Relaxed structures from a DFT study of the step O-H* + SiMe3(NMe2) → O-SiMe3* + HNMe2 on Ge(100)-(2×1), with one OH and one H on each dimer, and every OH on the same side of the row

They can include metastable forms, forms that only their symmetry keeps from distorting, and reference structures, such as a clean host or a free molecule. Many lattices were held, and may come from another functional. Learned potentials proposed many of the starting structures, and made any amorphous part.

A slab (3 C, 56 Ge, 32 H, 4 O and 1 Si atoms), relaxed in r2SCAN+rVV10 with the first 32 atoms held:
96
Lattice="11.3135 0 0 0 11.3135 0 0 0 25" pbc="T T F"
H 3.678 0.85 4.762
H 9.329 0.845 4.75
H 4.81 1.982 4.755
H 10.466 1.981 4.755
H 0.845 3.673 4.75
H 6.507 3.678 4.761
H 1.98 4.81 4.755
H 7.639 4.81 4.755
H 3.673 6.502 4.75
H 9.335 6.507 4.762
H 4.809 7.638 4.755
H 10.467 7.639 4.755
H 0.85 9.335 4.762
H 6.502 9.33 4.75
H 1.982 10.467 4.755
H 7.637 10.466 4.755
Ge 2.828 0 5.69
Ge 8.485 0 5.69
Ge 0 2.828 5.69
Ge 5.657 2.828 5.69
Ge 2.828 5.657 5.69
Ge 8.485 5.657 5.69
Ge 0 8.485 5.69
Ge 5.657 8.485 5.69
Ge 1.414 1.414 7.104
Ge 7.071 1.414 7.104
Ge 4.243 4.243 7.104
Ge 9.899 4.243 7.104
Ge 1.414 7.071 7.104
Ge 7.071 7.071 7.104
Ge 4.243 9.899 7.104
Ge 9.899 9.899 7.104
Ge 11.29 0.019 8.517
Ge 8.499 2.799 8.515
Ge 2.81 2.851 8.516
Ge 0.027 5.644 8.514
Ge 5.633 5.677 8.516
Ge 2.839 8.459 8.516
Ge 8.467 8.509 8.517
Ge 5.686 11.299 8.514
Ge 7.06 4.229 9.849
Ge 4.26 1.429 9.851
Ge 9.918 7.09 9.852
Ge 1.401 9.889 9.857
Ge 9.887 1.402 10.013
Ge 1.418 4.249 10.007
Ge 4.23 7.065 10.008
Ge 7.08 9.909 10.01
Ge 8.522 5.626 11.175
Ge 2.865 11.287 11.184
Ge 5.647 2.844 11.266
Ge 11.296 8.508 11.276
Ge 11.309 2.827 11.441
Ge 5.651 8.491 11.437
Ge 2.82 5.659 11.491
Ge 8.484 11.311 11.507
Ge 1.502 1.326 12.678
Ge 7.16 6.987 12.66
Ge 6.991 1.489 12.807
Ge 4.285 4.18 12.848
Ge 9.841 4.31 12.769
Ge 1.335 7.147 12.801
Ge 4.185 9.966 12.774
Ge 9.949 9.837 12.882
Ge 3.319 2.251 14.027
Ge 7.978 3.357 14.039
Ge 6.237 5.169 13.985
Ge 8.967 7.887 14.031
Ge 0.601 10.819 14.023
Ge 5.134 0.507 14.061
Ge 10.795 6.159 14.056
Ge 2.336 8.996 14.05
H 5.494 0.124 15.513
H 8.342 3.054 15.509
H 11.149 5.771 15.508
H 2.727 8.645 15.502
O 6.04 5.95 15.625
O 0.43 0.24 15.655
O 2.752 2.652 15.688
O 8.347 8.202 15.691
H 8.705 10.751 15.814
H 2.042 2.037 15.928
H 7.618 7.587 15.872
H 5.643 5.357 16.272
H 8.852 1.068 16.507
H 10.959 8.624 16.455
C 9.062 0.008 16.678
Si 10.878 11.049 16.985
C 11.236 9.249 17.311
H 0.982 9.084 17.527
H 8.464 10.992 17.534
H 11.308 1.864 18.17
H 10.652 8.881 18.16
C 0.165 0.805 18.386
H 1.236 0.666 18.56
H 10.956 0.57 19.319

A slab (3 C, 56 Ge, 32 H, 4 O and 1 Si atoms), relaxed in rev-vdW-DF2 with the first 32 atoms held:
96
Lattice="11.3135 0 0 0 11.3135 0 0 0 25" pbc="T T F"
H 3.678 0.85 4.762
H 9.329 0.845 4.75
H 4.81 1.982 4.755
H 10.466 1.981 4.755
H 0.845 3.673 4.75
H 6.507 3.678 4.761
H 1.98 4.81 4.755
H 7.639 4.81 4.755
H 3.673 6.502 4.75
H 9.335 6.507 4.762
H 4.809 7.638 4.755
H 10.467 7.639 4.755
H 0.85 9.335 4.762
H 6.502 9.33 4.75
H 1.982 10.467 4.755
H 7.637 10.466 4.755
Ge 2.828 0 5.69
Ge 8.485 0 5.69
Ge 0 2.828 5.69
Ge 5.657 2.828 5.69
Ge 2.828 5.657 5.69
Ge 8.485 5.657 5.69
Ge 0 8.485 5.69
Ge 5.657 8.485 5.69
Ge 1.414 1.414 7.104
Ge 7.071 1.414 7.104
Ge 4.243 4.243 7.104
Ge 9.899 4.243 7.104
Ge 1.414 7.071 7.104
Ge 7.071 7.071 7.104
Ge 4.243 9.899 7.104
Ge 9.899 9.899 7.104
Ge 11.292 0.017 8.559
Ge 8.495 2.8 8.555
Ge 2.81 2.851 8.556
Ge 0.026 5.648 8.555
Ge 5.635 5.674 8.558
Ge 2.834 8.461 8.556
Ge 8.465 8.509 8.556
Ge 5.683 11.305 8.556
Ge 4.26 1.434 9.939
Ge 7.055 4.224 9.938
Ge 9.921 7.096 9.935
Ge 1.396 9.884 9.946
Ge 9.884 1.4 10.082
Ge 1.418 4.25 10.077
Ge 4.226 7.061 10.077
Ge 7.08 9.913 10.081
Ge 8.536 5.614 11.291
Ge 2.875 11.273 11.306
Ge 5.633 2.853 11.409
Ge 11.281 8.517 11.416
Ge 11.309 2.824 11.542
Ge 5.647 8.492 11.535
Ge 2.816 5.659 11.6
Ge 8.483 11.311 11.616
Ge 1.503 1.325 12.816
Ge 7.165 6.993 12.786
Ge 9.856 4.299 12.926
Ge 4.198 9.953 12.936
Ge 6.992 1.481 12.962
Ge 4.26 4.193 13.03
Ge 1.335 7.142 12.954
Ge 9.931 9.851 13.062
Ge 3.297 2.248 14.229
Ge 7.991 3.347 14.233
Ge 6.24 5.188 14.168
Ge 8.944 7.888 14.228
Ge 2.345 8.985 14.249
Ge 0.6 10.833 14.214
Ge 5.141 0.497 14.265
Ge 10.8 6.151 14.256
H 5.522 0.09 15.73
H 8.376 3.037 15.721
H 11.175 5.737 15.721
H 2.755 8.615 15.715
O 6.064 6.042 15.813
O 0.428 0.284 15.853
O 2.674 2.623 15.892
O 8.277 8.193 15.886
H 7.539 7.56 16.042
H 8.67 10.769 16.002
H 1.945 1.996 16.091
H 5.695 5.457 16.5
H 8.816 1.097 16.704
H 10.926 8.625 16.666
C 9.03 0.029 16.872
Si 10.857 11.075 17.188
C 11.221 9.265 17.516
H 0.979 9.1 17.719
H 8.432 11.006 17.737
H 11.265 1.901 18.398
H 10.647 8.907 18.388
C 0.129 0.833 18.608
H 1.207 0.697 18.795
H 10.904 0.58 19.536

A slab (3 C, 56 Ge, 32 H, 4 O and 1 Si atoms), relaxed in PBEsol with the first 32 atoms held:
96
Lattice="11.3135 0 0 0 11.3135 0 0 0 25" pbc="T T F"
H 3.678 0.85 4.762
H 9.329 0.845 4.75
H 4.81 1.982 4.755
H 10.466 1.981 4.755
H 0.845 3.673 4.75
H 6.507 3.678 4.761
H 1.98 4.81 4.755
H 7.639 4.81 4.755
H 3.673 6.502 4.75
H 9.335 6.507 4.762
H 4.809 7.638 4.755
H 10.467 7.639 4.755
H 0.85 9.335 4.762
H 6.502 9.33 4.75
H 1.982 10.467 4.755
H 7.637 10.466 4.755
Ge 2.828 0 5.69
Ge 8.485 0 5.69
Ge 0 2.828 5.69
Ge 5.657 2.828 5.69
Ge 2.828 5.657 5.69
Ge 8.485 5.657 5.69
Ge 0 8.485 5.69
Ge 5.657 8.485 5.69
Ge 1.414 1.414 7.104
Ge 7.071 1.414 7.104
Ge 4.243 4.243 7.104
Ge 9.899 4.243 7.104
Ge 1.414 7.071 7.104
Ge 7.071 7.071 7.104
Ge 4.243 9.899 7.104
Ge 9.899 9.899 7.104
Ge 11.29 0.019 8.527
Ge 8.496 2.798 8.526
Ge 2.809 2.853 8.526
Ge 0.03 5.646 8.526
Ge 5.634 5.677 8.526
Ge 2.837 8.458 8.526
Ge 8.465 8.51 8.526
Ge 5.685 11.304 8.527
Ge 4.26 1.437 9.878
Ge 7.053 4.225 9.876
Ge 9.923 7.097 9.875
Ge 1.396 9.884 9.88
Ge 9.889 1.404 10.031
Ge 1.423 4.252 10.029
Ge 4.229 7.061 10.026
Ge 7.083 9.912 10.028
Ge 8.535 5.615 11.198
Ge 2.871 11.275 11.21
Ge 5.632 2.857 11.322
Ge 11.288 8.517 11.326
Ge 0 2.828 11.468
Ge 2.827 5.656 11.529
Ge 5.65 8.492 11.458
Ge 8.491 11.309 11.536
Ge 1.508 1.32 12.701
Ge 7.174 6.99 12.673
Ge 6.992 1.484 12.837
Ge 9.853 4.308 12.812
Ge 1.339 7.148 12.839
Ge 4.191 9.961 12.815
Ge 4.277 4.188 12.937
Ge 9.945 9.847 12.952
Ge 6.27 5.179 14.033
Ge 5.138 0.507 14.105
Ge 3.306 2.23 14.09
Ge 7.99 3.344 14.082
Ge 10.797 6.167 14.103
Ge 8.96 7.883 14.084
Ge 2.337 8.997 14.099
Ge 0.612 10.829 14.085
H 5.507 0.113 15.567
H 8.356 3.013 15.564
H 11.155 5.77 15.568
H 2.737 8.637 15.562
O 0.487 0.274 15.716
O 6.16 6.023 15.675
O 8.312 8.151 15.74
O 2.676 2.517 15.75
H 1.945 1.873 15.897
H 7.58 7.502 15.88
H 8.739 10.56 16.29
H 5.891 5.413 16.385
H 8.939 1.017 16.538
H 10.971 8.645 16.727
C 9.181 0.019 16.943
Si 11.025 11.105 17.127
H 1.188 9.128 17.527
C 0.101 9.313 17.487
H 8.685 11.239 17.926
H 0.189 1.973 18.225
C 0.405 0.915 18.448
H 1.499 0.803 18.536
H 10.983 9.013 18.458
H 11.275 0.681 19.432
